Relaxed structures from a DFT study of the etch step (*O)3Si(CH3) + HF(g) + HF(g) → (*O)2SiF(CH3) + *OH + HF(g) (HF breaking the Si-O back bond, with a second HF as the proton's relay) on amorphous SiO2 with 4.1 Si-CH3 per nm²

They can include metastable forms, forms that only their symmetry keeps from distorting, and reference structures, such as a clean host or a free molecule. Many lattices were held, and may come from another functional. Learned potentials proposed many of the starting structures, and made any amorphous part.

A slab (6 C, 1 F, 25 H, 54 O and 29 Si atoms), relaxed in r2SCAN+rVV10 with the first 34 atoms held:
115
Lattice="12.0481 0 0 -0.1842 12.0409 0 0 0 27.5" pbc="T T F"
H 6.495 8.504 6
H 1.397 2.37 6.221
H 5.891 4.253 6.189
H 11.44 11.547 6.235
O 0.269 11.591 6.618
O 0.771 2.226 6.933
O 8.161 3.645 7.092
H 10.633 4.226 7.212
Si 6.606 3.958 7.436
Si 6.571 8.685 7.449
Si 0.771 0.764 7.654
O 7.192 10.182 7.743
H 2.94 4.14 7.884
Si 9.444 3.98 8.027
O 5.941 2.668 8.148
O 7.549 7.546 8.092
O 5.076 8.57 8.086
O 2.237 0.405 8.21
O 6.488 5.182 8.481
O 9.145 0.083 8.704
O 11.695 0.874 8.784
O 9.067 5.368 8.81
O 3.884 10.753 8.875
O 9.703 2.679 8.951
Si 7.654 6.183 8.968
Si 7.948 10.878 9
Si 3.326 0.06 9.347
Si 10.2 1.178 9.301
Si 4.285 9.267 9.312
O 8.806 9.659 9.647
O 2.968 8.441 9.835
O 6.863 11.426 10.101
O 5.329 9.28 10.562
O 2.308 11.819 10.685
Si 2.976 4.278 9.337
O 2.869 5.866 9.516
O 4.457 1.174 9.655
Si 5.346 2.527 9.663
O 4.373 3.772 9.973
O 1.801 3.512 10.152
O 7.385 6.431 10.548
Si 2.913 7.029 10.603
O 6.489 2.616 10.818
O 10.254 1.035 10.906
Si 9.203 9.511 11.203
O 11.674 3.143 11.445
O 1.574 6.99 11.476
O 4.291 6.96 11.47
O 10.66 10.11 11.452
Si 1.222 3.258 11.649
O 9.116 7.975 11.689
Si 7.053 11.449 11.72
O 8.976 3.14 11.781
Si 10.381 2.312 11.907
Si 5.049 8.346 11.887
Si 7.539 2.416 12.037
Si 7.778 7.078 11.974
Si 1.986 0.253 12.142
O 7.848 0.835 12.13
H 10.767 6.751 12.149
O 8.137 10.323 12.094
O 1.921 1.894 12.249
O 11.305 5.962 12.304
O 0.31 11.78 12.422
O 6.493 7.946 12.504
O 1.46 4.577 12.602
Si 0.837 6.098 12.606
O 5.796 11.203 12.71
O 3.993 9.1 12.846
Si 11.315 10.635 12.831
O 8.224 6.07 13.136
O 2.726 11.505 13.217
O 10.654 1.847 13.418
O -0.07 9.294 13.439
O 7.045 2.81 13.537
Si 3.3 10.133 13.888
O 10.251 11.3 13.863
O 1.102 6.924 13.987
Si 5.858 11.212 14.378
Si 10.219 0.747 14.532
H 10.746 4.763 14.539
Si 0.818 8.447 14.493
H 9.338 3.718 14.596
Si 8.712 6.098 14.709
H 7.052 9.14 14.672
O 2.179 9.295 14.703
H 8.199 10.464 14.752
O 6.091 0.718 14.852
O 8.669 1.066 14.899
Si 7.239 1.861 14.881
O 4.443 10.61 14.912
C 9.775 4.62 15.021
O 9.652 7.433 15.003
C 7.198 10.157 15.042
H 6.451 5.464 15.419
H 6.711 7.198 15.612
C 7.176 6.216 15.738
H 0.275 0.761 15.781
O -0.013 8.331 15.874
C 11.265 0.889 16.032
H 9.942 4.454 16.089
H 7.146 10.136 16.135
Si 10.47 8.09 16.246
C 7.023 2.829 16.424
H 6.049 3.323 16.44
H 11.146 1.866 16.506
F 9.856 9.535 16.515
H 7.796 3.582 16.577
H 10.996 0.116 16.756
H 7.367 6.071 16.805
H 7.056 2.13 17.265
H 10.826 6.139 17.69
C 10.359 7.12 17.802
H 9.323 6.977 18.12
H 10.886 7.648 18.602

A slab (6 C, 1 F, 25 H, 54 O and 29 Si atoms), relaxed in r2SCAN+rVV10 with the first 34 atoms held:
115
Lattice="12.0481 0 0 -0.1842 12.0409 0 0 0 27.5" pbc="T T F"
H 6.495 8.504 6
H 1.397 2.37 6.221
H 5.891 4.253 6.189
H 11.44 11.547 6.235
O 0.269 11.591 6.618
O 0.771 2.226 6.933
O 8.161 3.645 7.092
H 10.633 4.226 7.212
Si 6.606 3.958 7.436
Si 6.571 8.685 7.449
Si 0.771 0.764 7.654
O 7.192 10.182 7.743
H 2.94 4.14 7.884
Si 9.444 3.98 8.027
O 5.941 2.668 8.148
O 7.549 7.546 8.092
O 5.076 8.57 8.086
O 2.237 0.405 8.21
O 6.488 5.182 8.481
O 9.145 0.083 8.704
O 11.695 0.874 8.784
O 9.067 5.368 8.81
O 3.884 10.753 8.875
O 9.703 2.679 8.951
Si 7.654 6.183 8.968
Si 7.948 10.878 9
Si 3.326 0.06 9.347
Si 10.2 1.178 9.301
Si 4.285 9.267 9.312
O 8.806 9.659 9.647
O 2.968 8.441 9.835
O 6.863 11.426 10.101
O 5.329 9.28 10.562
O 2.308 11.819 10.685
Si 2.974 4.277 9.337
O 2.862 5.864 9.519
O 4.457 1.175 9.655
Si 5.345 2.527 9.663
O 4.373 3.772 9.972
O 1.801 3.507 10.151
O 7.386 6.431 10.549
Si 2.913 7.029 10.604
O 6.488 2.616 10.818
O 10.254 1.034 10.906
Si 9.203 9.511 11.203
O 11.674 3.141 11.448
O 1.576 6.994 11.481
O 4.291 6.959 11.469
O 10.66 10.109 11.451
Si 1.223 3.257 11.649
O 9.116 7.975 11.69
Si 7.053 11.448 11.72
O 8.975 3.14 11.783
Si 10.38 2.311 11.907
Si 5.049 8.345 11.886
Si 7.538 2.416 12.037
Si 7.778 7.079 11.975
Si 1.986 0.252 12.143
O 7.846 0.834 12.13
H 10.768 6.749 12.148
O 8.138 10.323 12.094
O 1.922 1.893 12.251
O 11.306 5.96 12.301
O 0.309 11.78 12.423
O 6.493 7.946 12.505
O 1.462 4.577 12.599
Si 0.837 6.097 12.606
O 5.796 11.199 12.71
O 3.993 9.098 12.845
Si 11.316 10.634 12.831
O 8.223 6.069 13.136
O 2.725 11.502 13.218
O 10.653 1.844 13.418
O -0.067 9.294 13.438
O 7.044 2.809 13.537
Si 3.3 10.131 13.888
O 10.251 11.297 13.863
O 1.097 6.922 13.99
Si 5.859 11.21 14.378
Si 10.217 0.745 14.533
H 10.736 4.75 14.526
Si 0.817 8.446 14.493
H 9.326 3.708 14.605
Si 8.71 6.092 14.709
H 7.036 9.135 14.716
O 2.18 9.292 14.703
H 8.199 10.449 14.721
O 6.088 0.717 14.85
O 8.667 1.065 14.898
Si 7.236 1.86 14.881
O 4.444 10.607 14.912
C 9.77 4.612 15.019
O 9.652 7.425 15.006
C 7.202 10.163 15.046
H 6.444 5.465 15.412
H 6.713 7.196 15.619
C 7.173 6.211 15.737
H 0.272 0.762 15.783
O -0.015 8.335 15.873
C 11.263 0.888 16.032
H 9.947 4.454 16.087
H 7.175 10.181 16.139
Si 10.472 8.075 16.251
C 7.018 2.826 16.425
H 6.039 3.309 16.445
H 11.14 1.866 16.505
F 9.847 9.511 16.544
H 7.783 3.586 16.576
H 10.994 0.115 16.756
H 7.361 6.057 16.803
H 7.062 2.127 17.265
H 10.854 6.106 17.664
C 10.382 7.083 17.795
H 9.351 6.928 18.122
H 10.914 7.601 18.597

A slab (6 C, 1 F, 25 H, 54 O and 29 Si atoms), relaxed in r2SCAN+rVV10 with the first 34 atoms held:
115
Lattice="12.0481 0 0 -0.1842 12.0409 0 0 0 27.5" pbc="T T F"
H 6.495 8.504 6
H 1.397 2.37 6.221
H 5.891 4.253 6.189
H 11.44 11.547 6.235
O 0.269 11.591 6.618
O 0.771 2.226 6.933
O 8.161 3.645 7.092
H 10.633 4.226 7.212
Si 6.606 3.958 7.436
Si 6.571 8.685 7.449
Si 0.771 0.764 7.654
O 7.192 10.182 7.743
H 2.94 4.14 7.884
Si 9.444 3.98 8.027
O 5.941 2.668 8.148
O 7.549 7.546 8.092
O 5.076 8.57 8.086
O 2.237 0.405 8.21
O 6.488 5.182 8.481
O 9.145 0.083 8.704
O 11.695 0.874 8.784
O 9.067 5.368 8.81
O 3.884 10.753 8.875
O 9.703 2.679 8.951
Si 7.654 6.183 8.968
Si 7.948 10.878 9
Si 3.326 0.06 9.347
Si 10.2 1.178 9.301
Si 4.285 9.267 9.312
O 8.806 9.659 9.647
O 2.968 8.441 9.835
O 6.863 11.426 10.101
O 5.329 9.28 10.562
O 2.308 11.819 10.685
Si 2.972 4.274 9.336
O 2.865 5.862 9.514
O 4.46 1.173 9.657
Si 5.347 2.527 9.664
O 4.366 3.765 9.977
O 1.788 3.502 10.141
O 7.377 6.414 10.548
Si 2.903 7.028 10.601
O 6.499 2.631 10.813
O 10.288 1.054 10.906
Si 9.196 9.507 11.207
O 11.672 3.212 11.494
O 1.553 6.968 11.461
O 4.273 6.961 11.476
O 10.653 10.11 11.456
Si 1.246 3.259 11.654
O 9.078 7.986 11.677
Si 7.059 11.461 11.719
O 8.995 3.153 11.786
H 10.946 5.363 11.837
Si 10.396 2.313 11.921
Si 5.044 8.344 11.887
Si 7.548 2.428 12.033
Si 7.775 7.076 11.971
Si 1.978 0.242 12.142
O 7.867 0.85 12.11
O 8.141 10.34 12.098
O 1.914 1.885 12.246
O 0.296 11.787 12.41
O 11.319 5.992 12.462
O 6.479 7.931 12.507
O 1.548 4.571 12.592
Si 0.875 6.079 12.63
O 5.799 11.23 12.708
O 3.995 9.108 12.847
Si 11.313 10.632 12.83
O 8.221 6.054 13.123
O 2.71 11.496 13.222
O 10.671 1.845 13.427
O -0.04 9.315 13.445
O 7.055 2.817 13.532
Si 3.3 10.132 13.896
O 10.254 11.3 13.868
O 1.132 6.928 13.989
Si 5.861 11.228 14.376
Si 10.226 0.744 14.541
Si 0.825 8.448 14.495
H 9.356 3.734 14.591
H 10.757 4.795 14.62
Si 8.701 6.112 14.698
H 7.057 9.155 14.66
O 2.193 9.287 14.722
H 8.201 10.479 14.759
O 6.097 0.733 14.854
O 8.676 1.078 14.896
Si 7.246 1.874 14.882
O 4.445 10.626 14.91
C 9.763 4.637 15.045
O 9.623 7.452 15.013
C 7.198 10.17 15.039
H 6.433 5.463 15.383
H 6.671 7.202 15.545
C 7.145 6.229 15.699
H 0.279 0.756 15.79
O -0.019 8.318 15.865
C 11.27 0.888 16.04
H 9.874 4.462 16.119
H 7.137 10.14 16.131
Si 10.462 8.091 16.246
C 7.023 2.845 16.422
H 6.045 3.331 16.432
H 11.153 1.867 16.512
F 9.868 9.543 16.528
H 7.787 3.604 16.578
H 10.998 0.117 16.766
H 7.318 6.11 16.773
H 7.057 2.147 17.264
H 10.826 6.135 17.683
C 10.359 7.116 17.801
H 9.323 6.969 18.119
H 10.886 7.64 18.601

A slab (6 C, 1 F, 25 H, 54 O and 29 Si atoms), relaxed in r2SCAN+rVV10 with the first 34 atoms held:
115
Lattice="12.0481 0 0 -0.1842 12.0409 0 0 0 27.5" pbc="T T F"
H 6.495 8.504 6
H 1.397 2.37 6.221
H 5.891 4.253 6.189
H 11.44 11.547 6.235
O 0.269 11.591 6.618
O 0.771 2.226 6.933
O 8.161 3.645 7.092
H 10.633 4.226 7.212
Si 6.606 3.958 7.436
Si 6.571 8.685 7.449
Si 0.771 0.764 7.654
O 7.192 10.182 7.743
H 2.94 4.14 7.884
Si 9.444 3.98 8.027
O 5.941 2.668 8.148
O 7.549 7.546 8.092
O 5.076 8.57 8.086
O 2.237 0.405 8.21
O 6.488 5.182 8.481
O 9.145 0.083 8.704
O 11.695 0.874 8.784
O 9.067 5.368 8.81
O 3.884 10.753 8.875
O 9.703 2.679 8.951
Si 7.654 6.183 8.968
Si 7.948 10.878 9
Si 3.326 0.06 9.347
Si 10.2 1.178 9.301
Si 4.285 9.267 9.312
O 8.806 9.659 9.647
O 2.968 8.441 9.835
O 6.863 11.426 10.101
O 5.329 9.28 10.562
O 2.308 11.819 10.685
Si 2.975 4.277 9.337
O 2.863 5.864 9.518
O 4.457 1.175 9.654
Si 5.345 2.527 9.663
O 4.373 3.773 9.972
O 1.802 3.505 10.148
O 7.386 6.431 10.549
Si 2.912 7.029 10.604
O 6.487 2.615 10.819
O 10.252 1.035 10.905
Si 9.196 9.512 11.207
O 11.672 3.144 11.439
O 1.575 6.993 11.48
O 4.29 6.959 11.469
O 10.648 10.118 11.47
Si 1.221 3.257 11.645
O 9.113 7.976 11.692
Si 7.05 11.452 11.719
O 8.974 3.142 11.777
Si 10.378 2.315 11.9
Si 5.049 8.344 11.886
Si 7.538 2.416 12.037
Si 7.777 7.075 11.977
Si 1.982 0.252 12.141
O 7.851 0.835 12.129
O 8.13 10.324 12.098
O 1.917 1.892 12.248
H 10.766 6.749 12.155
O 11.306 5.958 12.293
O 0.305 11.78 12.426
O 6.492 7.945 12.504
O 1.461 4.575 12.595
Si 0.835 6.095 12.604
O 5.788 11.213 12.705
O 3.996 9.1 12.846
Si 11.316 10.634 12.846
O 8.22 6.066 13.138
O 2.72 11.5 13.216
O 10.653 1.844 13.409
O -0.067 9.291 13.445
O 7.049 2.809 13.538
Si 3.296 10.13 13.887
O 10.269 11.298 13.906
O 1.096 6.918 13.988
Si 5.848 11.221 14.371
Si 10.225 0.764 14.538
H 10.718 4.7 14.474
Si 0.818 8.439 14.498
H 9.297 3.682 14.618
Si 8.724 6.075 14.709
H 7.035 9.141 14.676
O 2.181 9.288 14.703
H 8.185 10.467 14.733
O 6.09 0.722 14.852
O 8.669 1.059 14.902
Si 7.241 1.864 14.884
O 4.438 10.615 14.91
C 9.768 4.584 15.003
O 9.683 7.402 15.003
C 7.186 10.161 15.035
H 6.476 5.458 15.504
H 6.736 7.198 15.619
H 0.273 0.77 15.803
C 7.21 6.223 15.766
O -0.003 8.337 15.882
C 11.27 0.969 16.032
H 9.984 4.455 16.067
H 7.124 10.155 16.127
Si 10.533 7.903 16.298
H 11.196 1.992 16.409
C 7.025 2.827 16.429
H 6.054 3.327 16.442
H 7.801 3.573 16.594
H 9.62 10.147 16.593
H 10.967 0.29 16.834
H 7.444 6.122 16.831
C 9.748 9.27 17.231
H 7.045 2.124 17.267
F 10.668 6.653 17.283
H 8.767 8.985 17.618
H 10.384 9.549 18.076

A slab (6 C, 1 F, 25 H, 54 O and 29 Si atoms), relaxed in r2SCAN+rVV10 with the first 34 atoms held:
115
Lattice="12.0481 0 0 -0.1842 12.0409 0 0 0 27.5" pbc="T T F"
H 6.495 8.504 6
H 1.397 2.37 6.221
H 5.891 4.253 6.189
H 11.44 11.547 6.235
O 0.269 11.591 6.618
O 0.771 2.226 6.933
O 8.161 3.645 7.092
H 10.633 4.226 7.212
Si 6.606 3.958 7.436
Si 6.571 8.685 7.449
Si 0.771 0.764 7.654
O 7.192 10.182 7.743
H 2.94 4.14 7.884
Si 9.444 3.98 8.027
O 5.941 2.668 8.148
O 7.549 7.546 8.092
O 5.076 8.57 8.086
O 2.237 0.405 8.21
O 6.488 5.182 8.481
O 9.145 0.083 8.704
O 11.695 0.874 8.784
O 9.067 5.368 8.81
O 3.884 10.753 8.875
O 9.703 2.679 8.951
Si 7.654 6.183 8.968
Si 7.948 10.878 9
Si 3.326 0.06 9.347
Si 10.2 1.178 9.301
Si 4.285 9.267 9.312
O 8.806 9.659 9.647
O 2.968 8.441 9.835
O 6.863 11.426 10.101
O 5.329 9.28 10.562
O 2.308 11.819 10.685
Si 2.973 4.275 9.335
O 2.868 5.862 9.511
O 4.46 1.173 9.657
Si 5.347 2.527 9.664
O 4.365 3.764 9.977
O 1.787 3.503 10.138
O 7.38 6.413 10.549
Si 2.904 7.027 10.6
O 6.497 2.629 10.813
O 10.286 1.052 10.905
Si 9.189 9.507 11.211
O 11.669 3.214 11.485
O 1.554 6.966 11.458
O 4.273 6.961 11.477
O 10.64 10.118 11.475
Si 1.244 3.26 11.651
O 9.075 7.986 11.681
Si 7.055 11.464 11.718
O 8.993 3.154 11.781
H 10.948 5.363 11.82
Si 10.393 2.317 11.913
Si 5.044 8.343 11.887
Si 7.547 2.428 12.032
Si 7.773 7.072 11.976
Si 1.973 0.241 12.14
O 7.869 0.85 12.109
O 8.132 10.339 12.102
O 1.909 1.884 12.242
O 11.317 5.994 12.446
O 0.291 11.786 12.414
O 6.478 7.931 12.508
O 1.544 4.57 12.589
Si 0.872 6.078 12.625
O 5.79 11.242 12.702
O 3.997 9.11 12.846
Si 11.314 10.63 12.846
O 8.212 6.054 13.133
O 2.705 11.495 13.22
O 10.671 1.842 13.415
O 7.057 2.816 13.532
O -0.039 9.311 13.45
Si 3.297 10.131 13.894
O 10.274 11.299 13.912
O 1.128 6.924 13.985
Si 5.849 11.236 14.369
Si 10.231 0.762 14.545
H 10.744 4.736 14.548
Si 0.827 8.442 14.499
H 9.323 3.702 14.606
Si 8.722 6.092 14.702
H 7.033 9.153 14.668
O 2.195 9.283 14.72
H 8.184 10.476 14.732
O 6.096 0.736 14.855
O 8.675 1.069 14.895
Si 7.248 1.876 14.884
O 4.439 10.633 14.907
C 9.769 4.604 15.023
O 9.662 7.426 15.009
C 7.184 10.172 15.03
H 6.475 5.463 15.499
H 6.723 7.205 15.597
H 0.275 0.773 15.817
C 7.203 6.235 15.755
O -0.002 8.325 15.876
C 11.271 0.975 16.041
H 9.932 4.463 16.094
H 7.119 10.161 16.122
Si 10.525 7.922 16.294
H 11.196 2.001 16.41
C 7.032 2.842 16.426
H 6.058 3.335 16.438
H 7.802 3.593 16.59
H 9.633 10.178 16.56
H 10.965 0.302 16.846
H 7.435 6.146 16.821
C 9.764 9.314 17.212
H 7.056 2.139 17.264
F 10.643 6.681 17.292
H 8.786 9.041 17.615
H 10.411 9.603 18.045

A slab (6 C, 1 F, 25 H, 54 O and 29 Si atoms), relaxed in r2SCAN+rVV10 with the first 34 atoms held:
115
Lattice="12.0481 0 0 -0.1842 12.0409 0 0 0 27.5" pbc="T T F"
H 6.495 8.504 6
H 1.397 2.37 6.221
H 5.891 4.253 6.189
H 11.44 11.547 6.236
O 0.269 11.59 6.618
O 0.771 2.226 6.933
O 8.161 3.645 7.092
H 10.634 4.226 7.212
Si 6.606 3.958 7.436
Si 6.571 8.685 7.449
Si 0.771 0.764 7.654
O 7.192 10.182 7.744
H 2.94 4.14 7.884
Si 9.444 3.98 8.027
O 5.941 2.668 8.148
O 7.549 7.546 8.092
O 5.076 8.57 8.086
O 2.237 0.405 8.21
O 6.488 5.182 8.481
O 9.145 0.083 8.704
O 11.695 0.874 8.784
O 9.067 5.368 8.81
O 3.884 10.753 8.875
O 9.703 2.679 8.951
Si 7.654 6.183 8.968
Si 7.948 10.878 9
Si 3.326 0.06 9.346
Si 10.2 1.178 9.301
Si 4.285 9.267 9.312
O 8.806 9.659 9.647
O 2.968 8.441 9.835
O 6.863 11.426 10.101
O 5.329 9.28 10.562
O 2.308 11.819 10.685
Si 2.975 4.278 9.337
O 2.87 5.865 9.516
O 4.458 1.174 9.655
Si 5.345 2.527 9.664
O 4.372 3.771 9.974
O 1.8 3.511 10.151
O 7.384 6.433 10.548
Si 2.915 7.029 10.604
O 6.487 2.615 10.821
O 10.253 1.033 10.904
Si 9.198 9.51 11.206
O 11.672 3.142 11.445
O 1.578 6.99 11.479
O 4.292 6.959 11.47
O 10.651 10.113 11.465
Si 1.221 3.258 11.647
O 9.112 7.975 11.694
Si 7.051 11.451 11.719
O 8.975 3.139 11.783
Si 10.379 2.31 11.903
Si 5.048 8.346 11.887
Si 7.538 2.415 12.039
Si 7.774 7.077 11.976
Si 1.982 0.252 12.142
O 7.85 0.834 12.129
O 8.132 10.323 12.097
O 1.919 1.893 12.248
H 10.767 6.752 12.152
O 11.307 5.961 12.291
O 0.304 11.781 12.424
O 6.492 7.949 12.506
O 1.46 4.575 12.599
Si 0.836 6.096 12.604
O 5.791 11.209 12.706
O 3.993 9.101 12.845
Si 11.319 10.63 12.842
O 8.212 6.062 13.133
O 2.719 11.5 13.218
O 10.655 1.833 13.41
O -0.057 9.291 13.439
O 7.048 2.804 13.541
Si 3.297 10.13 13.888
O 10.268 11.288 13.9
O 1.097 6.918 13.988
H 10.711 4.671 14.415
Si 5.851 11.218 14.372
Si 10.224 0.752 14.537
Si 0.821 8.44 14.497
H 9.288 3.659 14.572
Si 8.729 6.051 14.698
H 7.024 9.135 14.721
O 2.183 9.289 14.708
H 8.188 10.451 14.708
O 6.089 0.719 14.854
O 8.669 1.049 14.898
Si 7.243 1.858 14.886
O 4.441 10.612 14.91
C 9.771 4.553 14.959
O 9.696 7.371 15
C 7.193 10.165 15.041
H 6.475 5.451 15.491
H 6.768 7.182 15.65
H 0.275 0.765 15.795
C 7.224 6.195 15.77
O -0.005 8.341 15.88
C 11.269 0.938 16.034
H 10.005 4.411 16.017
H 7.154 10.197 16.133
Si 10.549 7.855 16.3
H 11.178 1.947 16.443
C 7.038 2.817 16.435
H 6.058 3.298 16.467
H 7.803 3.578 16.583
H 9.602 10.074 16.668
H 10.982 0.229 16.814
H 7.46 6.062 16.83
F 10.727 6.58 17.245
H 7.09 2.114 17.272
C 9.736 9.176 17.275
H 8.754 8.863 17.638
H 10.356 9.433 18.137

A slab (6 C, 1 F, 25 H, 54 O and 29 Si atoms), relaxed in r2SCAN+rVV10 with the first 34 atoms held:
115
Lattice="12.0481 0 0 -0.1842 12.0409 0 0 0 27.5" pbc="T T F"
H 6.495 8.504 6
H 1.397 2.37 6.221
H 5.891 4.253 6.189
H 11.44 11.547 6.235
O 0.269 11.591 6.618
O 0.771 2.226 6.933
O 8.161 3.645 7.092
H 10.633 4.226 7.212
Si 6.606 3.958 7.436
Si 6.571 8.685 7.449
Si 0.771 0.764 7.654
O 7.192 10.182 7.743
H 2.94 4.14 7.884
Si 9.444 3.98 8.027
O 5.941 2.668 8.148
O 7.549 7.546 8.092
O 5.076 8.57 8.086
O 2.237 0.405 8.21
O 6.488 5.182 8.481
O 9.145 0.083 8.704
O 11.695 0.874 8.784
O 9.067 5.368 8.81
O 3.884 10.753 8.875
O 9.703 2.679 8.951
Si 7.654 6.183 8.968
Si 7.948 10.878 9
Si 3.326 0.06 9.347
Si 10.2 1.178 9.301
Si 4.285 9.267 9.312
O 8.806 9.659 9.647
O 2.968 8.441 9.835
O 6.863 11.426 10.101
O 5.329 9.28 10.562
O 2.308 11.819 10.685
Si 2.992 4.294 9.336
O 2.929 5.886 9.512
O 4.465 1.171 9.662
Si 5.358 2.524 9.668
O 4.373 3.759 9.984
O 1.791 3.557 10.147
O 7.258 6.476 10.496
Si 2.816 7.037 10.61
O 6.519 2.629 10.813
O 10.371 1.108 10.903
Si 9.224 9.458 11.21
O 1.385 6.814 11.38
O 10.719 9.955 11.53
O 11.715 3.336 11.592
O 4.12 7.039 11.592
Si 1.291 3.323 11.673
O 9.005 7.939 11.678
Si 7.128 11.466 11.71
O 9.03 3.159 11.813
Si 10.459 2.367 11.929
Si 7.655 7.076 11.934
Si 4.973 8.404 11.914
Si 7.585 2.424 12.022
Si 2.038 0.28 12.149
O 7.946 0.855 12.055
O 8.224 10.361 12.089
O 1.891 1.908 12.227
O 6.408 7.973 12.52
O 0.431 11.656 12.469
O 1.776 4.576 12.631
O 3.981 9.285 12.834
O 5.917 11.237 12.755
Si 1.284 6.127 12.862
Si 11.429 10.51 12.875
O 7.943 5.893 12.967
O 2.911 11.738 13.234
O 10.781 1.799 13.396
O 7.068 2.754 13.531
O 0.121 9.211 13.51
O 2.097 7.265 13.733
O -0.051 6.016 13.826
Si 3.445 10.362 13.917
O 10.385 11.229 13.905
H 10.366 4.603 14.2
H 8.953 3.609 14.294
Si 1.262 8.516 14.425
Si 6.045 11.219 14.416
Si 10.341 0.707 14.51
Si 8.374 5.936 14.551
O 9.182 7.371 14.677
H 8.368 10.391 14.723
O 8.787 1.042 14.848
C 9.449 4.447 14.767
H 7.172 9.11 14.757
O 2.29 9.676 14.819
O 6.24 0.704 14.931
Si 7.367 1.857 14.894
O 4.622 10.663 14.954
C 7.369 10.138 15.068
H 6.164 5.171 15.326
H 6.295 6.931 15.358
Si 0.174 6.234 15.466
H 2.374 5.138 15.626
C 6.828 6.001 15.578
H 9.375 7.702 15.557
O 0.556 7.808 15.703
H 0.374 0.737 15.805
H 9.703 4.188 15.792
H 1.051 3.998 15.889
C 11.363 0.9 16.025
C 1.396 5.016 16.095
H 7.342 10.178 16.162
H 11.251 1.905 16.441
F 10.916 6.058 16.351
C 7.153 2.775 16.47
H 6.122 3.128 16.552
H 7.821 3.615 16.636
H 7.02 5.968 16.655
H 11.068 0.181 16.794
H 1.519 5.121 17.176
H 7.31 2.046 17.272
